Relaxed point defects in Ag2HgSnTe2S2 (C2)

Each is one defect in a periodic cell, named by the atoms that it adds and removes. Nearby atoms may have rearranged, and its site needn't be the most stable one. Unless it was free, the lattice is the bulk crystal's, which may come from another functional.

In in place of one Sn atom (Ag12Hg6InS12Sn5Te12, charge -1), relaxed in r2SCAN+rVV10:
48
Lattice="4.2471 -9.038 5.4972 4.2471 9.038 5.4972 -5.2005 0 10.8962" pbc="T T T"
S 0.713 1.514 1.985
Ag 1.685 -3.153 3.786
Ag 1.741 2.884 3.781
Te -0.303 -1.381 4.719
Hg 4.211 0.196 5.489
Hg 4.232 6.274 5.509
Te 2.003 -4.464 6.22
Te 1.932 1.605 6.251
Ag -0.095 -0.172 7.2
S -1.972 1.524 7.402
S 4.869 -1.505 7.454
S 4.891 4.53 7.451
In 2.95 -8.737 8.215
Sn 2.949 -2.786 8.216
Sn 2.95 3.287 8.213
S 1.029 -1.514 8.995
S 1.009 4.524 8.99
Ag -0.864 -3.19 9.208
Ag -0.88 2.851 9.22
Ag 5.98 -0.172 9.264
Te -2.884 -1.418 10.136
Te 3.898 -4.458 10.218
Te 3.969 1.623 10.193
Hg 1.58 -5.902 10.836
Hg 1.689 0.199 10.932
Hg 1.674 6.267 10.915
Te -0.65 -4.424 11.692
Te 6.21 -1.396 11.729
Te -0.617 1.577 11.679
Ag -2.67 -0.185 12.615
Ag 4.203 -3.161 12.661
Ag 4.17 2.883 12.681
S 2.29 -1.509 12.902
S 2.272 4.534 12.893
Sn 0.351 -8.778 13.662
Sn 0.35 -2.756 13.661
Sn 0.353 3.269 13.663
S -1.591 -1.513 14.431
S -1.564 4.532 14.445
S 5.181 1.493 14.465
Ag 3.351 -0.201 14.739
Te 1.349 -4.409 15.648
Te 1.318 1.584 15.661
Hg -0.882 -5.905 16.48
Te 3.592 -1.438 17.207
Ag 1.548 -3.189 18.143
Ag 1.568 2.847 18.134
S 2.671 1.513 19.938

In in place of one Sn atom (Ag12Hg6InS12Sn5Te12, charge +1), relaxed in r2SCAN+rVV10:
48
Lattice="4.2471 -9.038 5.4972 4.2471 9.038 5.4972 -5.2005 0 10.8962" pbc="T T T"
S 0.689 1.462 1.992
Ag 1.766 2.937 3.627
Ag 1.652 -3.161 3.824
Te -0.306 -1.397 4.785
Hg 4.193 0.156 5.502
Hg 4.235 6.28 5.531
Hg 4.308 -5.891 5.623
Te 1.98 -4.475 6.245
Te 1.935 1.666 6.164
Ag -0.021 -0.079 7.223
S 4.886 -1.538 7.439
S -1.998 1.484 7.39
S 4.88 4.54 7.476
In 2.93 -8.827 8.212
Sn 2.937 -2.757 8.218
Sn 2.942 3.263 8.22
S 1.003 -1.512 8.994
S 1.027 4.561 8.989
Ag -0.821 2.892 9.055
Ag -0.885 -3.184 9.23
Ag 5.911 -0.088 9.199
Te 3.885 -4.496 10.175
Te -2.887 -1.416 10.186
Te 3.93 1.628 10.254
Hg 1.547 -5.886 10.844
Hg 1.667 0.146 10.985
Hg 1.651 6.29 10.976
Te 6.17 -1.409 11.646
Te -0.621 1.63 11.6
Te -0.686 -4.452 11.696
Ag 4.239 -3.219 12.605
Ag -2.591 -0.116 12.649
Ag 4.135 2.921 12.763
S 2.303 -1.562 12.911
S 2.249 4.547 12.915
Sn 0.331 -8.827 13.67
Sn 0.338 -2.78 13.665
Sn 0.333 3.246 13.663
S -1.607 -1.541 14.433
S 5.192 1.481 14.442
S -1.561 4.563 14.432
Ag 3.289 -0.099 14.673
Te 1.346 -4.478 15.623
Te 1.283 1.61 15.708
Te 3.557 -1.403 17.136
Ag 1.592 -3.221 18.081
Ag 1.538 2.855 18.236
S 2.666 1.485 19.957

In in place of one Sn atom (Ag12Hg6InS12Sn5Te12, atomic moments summing to 0.7 μB), relaxed in r2SCAN+rVV10:
48
Lattice="4.2471 -9.038 5.4972 4.2471 9.038 5.4972 -5.2005 0 10.8962" pbc="T T T"
S 0.713 1.501 1.991
Ag 1.75 2.909 3.74
Ag 1.677 -3.136 3.795
Te -0.29 -1.381 4.762
Hg 4.217 0.183 5.495
Hg 4.251 6.263 5.512
Hg 4.326 -5.888 5.602
Te 2.003 -4.452 6.222
Te 1.946 1.627 6.226
Ag -0.068 -0.121 7.233
S 4.885 -1.52 7.448
S -1.976 1.519 7.4
S 4.899 4.536 7.464
In 2.96 -8.785 8.208
Sn 2.953 -2.768 8.22
Sn 2.956 3.28 8.217
S 1.021 -1.52 8.995
S 1.027 4.546 8.991
Ag -0.875 -3.19 9.214
Ag 5.972 -0.118 9.212
Ag -0.854 2.88 9.161
Te 3.902 -4.465 10.207
Te -2.875 -1.414 10.164
Te 3.959 1.621 10.209
Hg 1.572 -5.889 10.837
Hg 1.675 6.272 10.946
Hg 1.689 0.17 10.95
Te -0.607 1.595 11.645
Te -0.657 -4.437 11.693
Te 6.211 -1.397 11.672
Ag 4.245 -3.169 12.64
Ag -2.626 -0.146 12.641
Ag 4.183 2.901 12.695
S 2.308 -1.533 12.906
S 2.276 4.531 12.895
Sn 0.355 -8.796 13.67
Sn 0.357 -2.769 13.66
Sn 0.355 3.26 13.661
S -1.582 -1.523 14.431
S 5.211 1.497 14.444
S -1.553 4.542 14.44
Ag 3.351 -0.146 14.693
Te 1.362 -4.427 15.646
Te 1.319 1.591 15.675
Te 3.594 -1.408 17.169
Ag 1.589 -3.183 18.126
Ag 1.565 2.845 18.167
S 2.685 1.513 19.948

One interstitial H atom (Ag12HHg6S12Sn6Te12, charge +1), loosely relaxed in r2SCAN+rVV10:
49
Lattice="4.2471 -9.038 5.4972 4.2471 9.038 5.4972 -5.2005 0 10.8962" pbc="T T T"
S 0.441 1.462 1.835
H 0.43 2.297 2.888
Ag 1.734 -3.233 3.735
Ag 2.212 3.426 4.467
Te -0.315 -1.489 4.671
Te 1.841 -4.445 6.237
Te 1.932 1.519 6.294
Ag -0.186 -0.269 7.148
S 4.858 -1.495 7.435
S -1.971 1.492 7.405
S 4.879 4.468 7.432
Sn 2.92 -2.746 8.178
Sn 2.938 3.242 8.235
S 1.005 -1.485 8.973
S 1.014 4.528 8.962
Ag -0.962 -3.052 9.232
Ag -0.828 2.835 9.172
Ag 5.937 -0.228 9.289
Te 3.863 -4.56 10.091
Te 3.929 1.546 10.191
Te -2.886 -1.267 10.257
Hg 1.612 0.197 10.948
Hg 1.558 -5.901 10.982
Hg 1.643 6.168 10.983
Te -0.688 -4.429 11.636
Te 6.164 -1.547 11.697
Te -0.633 1.648 11.692
Ag 4.093 -3.354 12.569
Ag 4.118 2.741 12.649
S 2.302 -1.566 12.831
Ag -2.645 0.008 12.777
S 2.37 4.535 12.92
Sn 0.341 -2.759 13.61
Sn 0.335 -8.799 13.66
Sn 7.004 0.104 13.732
Sn 0.411 3.316 13.657
S -1.374 4.837 14.283
S -1.598 -1.539 14.435
S 5.17 1.458 14.491
Ag 3.269 -0.223 14.672
Te 1.331 -4.469 15.565
Te 1.317 1.59 15.622
Hg -1.125 -5.618 16.043
Hg -0.958 0.195 16.351
Hg -0.842 6.288 16.508
Te 3.624 -1.417 17.147
Ag 1.5 -3.136 17.952
Ag 1.587 2.822 18.091
S 2.61 1.451 19.908

One interstitial H atom (Ag12HHg6S12Sn6Te12, charge -1), loosely relaxed in r2SCAN+rVV10:
49
Lattice="4.2471 -9.038 5.4972 4.2471 9.038 5.4972 -5.2005 0 10.8962" pbc="T T T"
Ag 1.519 -3.113 3.861
Ag 1.782 2.959 3.971
Te -0.415 -1.254 4.623
Hg 4.15 0.188 5.499
Hg 4.195 6.385 5.607
Te 1.893 -4.52 6.247
Te 1.882 1.558 6.326
Ag -0.184 -0.264 7.196
S -1.979 1.552 7.431
S 4.839 -1.56 7.461
S 4.891 4.545 7.453
Sn 2.964 -8.319 8.128
Sn 2.932 -2.843 8.23
Sn 2.964 3.296 8.233
S 1.039 -1.528 8.999
S 1.032 4.518 9.043
Ag -0.873 -3.181 9.218
Ag 6.03 -0.39 9.327
Ag -0.908 2.88 9.27
Te 4.148 1.634 10.132
Te 3.772 -4.587 10.225
Te -2.899 -1.425 10.168
Hg 1.406 -5.997 10.789
Hg 1.998 0.107 10.885
Hg 1.699 6.303 10.928
Te -0.282 1.529 11.634
Te -0.738 -4.449 11.703
Te 6.14 -1.391 11.889
H -2.659 2.586 12.097
Ag 4.215 -3.305 12.637
Ag -2.332 -0.21 12.561
S -3.763 1.958 12.59
Ag 4.097 2.737 12.713
S 2.317 -1.603 12.861
S 2.314 4.514 12.904
Sn 0.317 -2.753 13.622
Sn 0.369 -8.763 13.703
Sn 0.41 3.246 13.707
S -1.633 -1.577 14.49
S 4.939 1.313 14.549
S -1.468 4.553 14.524
Ag 3.158 -0.432 14.851
Te 1.371 -4.311 15.638
Te 1.276 1.526 15.712
Hg -0.97 -5.737 16.307
Te 3.59 -1.517 17.326
Ag 1.519 2.787 18.182
Ag 1.519 -3.248 18.258
S 2.643 1.456 19.987
